Relaxed structures: Fm-3m Rb2PtCl6(111) on P-3m1 MgCl2(0001)

1 cell of Rb2PtCl6(111) on 4 of MgCl2(0001), with [1-10] along [11-20]; the film is strained by +4.0% and +4.0% in the plane and −2.3% along its normal. The learned potential PET-MAD placed the film on the substrate, for up to three pairs of terminations. DFT then relaxed up to 6 Å on each side of the interface, with the rest of the substrate held and the rest of the film rigid, and the same atoms of each slab alone.

The interface (56 Cl, 16 Mg, 4 Pt and 8 Rb atoms), relaxed in r2SCAN+rVV10:
84
Lattice="7.2295 0 0 -3.6148 6.261 0 0 0 56" pbc="T T F"
Cl 1.804 1.04 6.655
Cl 5.419 1.04 6.655
Cl -0.004 4.17 6.655
Cl 3.611 4.17 6.655
Mg 1.801 3.126 8.033
Mg 5.416 3.126 8.033
Mg -0.007 6.256 8.033
Mg 3.608 6.256 8.033
Cl -0.005 2.082 9.398
Cl 3.61 2.082 9.398
Cl -1.812 5.213 9.398
Cl 1.802 5.213 9.398
Cl 1.807 1.044 12.491
Cl 5.422 1.044 12.491
Cl 0 4.174 12.491
Cl 3.615 4.174 12.491
Mg 0 0 13.857
Mg 3.615 0 13.857
Mg -1.807 3.13 13.857
Mg 1.807 3.13 13.857
Cl 0 2.087 15.223
Cl 3.615 2.087 15.223
Cl -1.807 5.218 15.223
Cl 1.807 5.218 15.223
Cl 1.807 1.044 18.335
Cl 5.422 1.044 18.335
Cl 0 4.174 18.335
Cl 3.615 4.174 18.335
Mg 0 0 19.702
Mg 3.615 0 19.702
Mg -1.807 3.13 19.702
Mg 1.807 3.13 19.702
Cl 0 2.087 21.068
Cl 3.615 2.087 21.068
Cl -1.807 5.218 21.068
Cl 1.807 5.218 21.068
Cl 1.801 0.999 24.147
Cl 5.442 1 24.147
Cl 3.621 4.151 24.146
Cl 0.005 4.138 24.15
Mg 1.821 3.09 25.503
Mg 5.419 3.089 25.506
Mg 0.005 6.234 25.506
Mg 3.62 6.223 25.53
Cl 3.62 2.049 26.855
Cl 0.007 2.059 26.895
Cl -1.791 5.174 26.895
Cl 1.805 5.173 26.894
Cl 5.288 1.035 29.95
Cl 1.942 1.044 29.953
Cl 3.624 3.935 29.96
Rb -0.005 4.084 30.039
Pt 3.619 2.001 31.273
Cl 3.616 0.077 32.609
Cl 5.282 2.945 32.621
Cl 1.965 2.955 32.625
Rb 3.607 6.15 32.646
Cl 0.022 1.786 35.536
Rb 3.624 1.942 35.497
Cl -1.943 5.142 35.534
Cl 1.948 5.163 35.534
Pt 3.623 6.117 36.859
Cl 1.687 0.809 38.183
Cl 5.576 0.829 38.188
Rb 0.008 4.029 38.222
Cl 3.606 4.188 38.183
Rb 3.624 6.116 41.047
Cl -1.667 3.076 41.084
Cl 1.672 3.055 41.083
Cl 0.022 5.96 41.085
Pt 0.009 4.03 42.409
Cl -0.009 2.101 43.733
Cl -1.653 5.003 43.737
Cl 1.687 4.983 43.733
Rb 3.623 1.942 43.772
Rb 0.01 4.031 46.611
Cl 1.964 1.001 46.661
Cl 5.271 0.978 46.659
Cl 3.637 3.855 46.658
Pt 3.626 1.946 48.017
Rb 3.631 6.112 49.158
Cl 3.611 0.023 49.345
Cl 1.967 2.92 49.344
Cl 5.3 2.895 49.345

The strained slab of Fm-3m Rb2PtCl6(111) alone (24 Cl, 4 Pt and 8 Rb atoms), relaxed in r2SCAN+rVV10:
36
Lattice="7.2295 0 0 -3.6148 6.261 0 0 0 33.6" pbc="T T F"
Cl 1.95 1.002 7.115
Cl 5.281 0.986 7.113
Cl 3.629 3.879 7.115
Rb 0.006 4.038 7.284
Pt 3.621 1.955 8.435
Cl 3.613 0.043 9.787
Cl 1.973 2.916 9.792
Cl 5.281 2.899 9.789
Rb 3.623 6.123 9.81
Cl 0.022 1.786 12.701
Rb 3.624 1.942 12.662
Cl -1.943 5.142 12.699
Cl 1.948 5.163 12.7
Pt 3.623 6.117 14.025
Cl 1.687 0.809 15.349
Cl 3.606 4.188 15.348
Cl 5.576 0.829 15.353
Rb 0.008 4.029 15.388
Cl -1.667 3.076 18.249
Cl 1.672 3.055 18.249
Rb 3.624 6.116 18.212
Cl 0.022 5.96 18.251
Pt 0.009 4.03 19.575
Rb 3.623 1.942 20.938
Cl -0.009 2.101 20.898
Cl -1.653 5.003 20.903
Cl 1.687 4.983 20.899
Cl 1.964 1.001 23.827
Cl 5.271 0.978 23.825
Cl 3.637 3.855 23.823
Rb 0.01 4.031 23.776
Pt 3.626 1.946 25.183
Rb 3.631 6.112 26.323
Cl 3.611 0.023 26.511
Cl 1.967 2.92 26.51
Cl 5.3 2.895 26.511
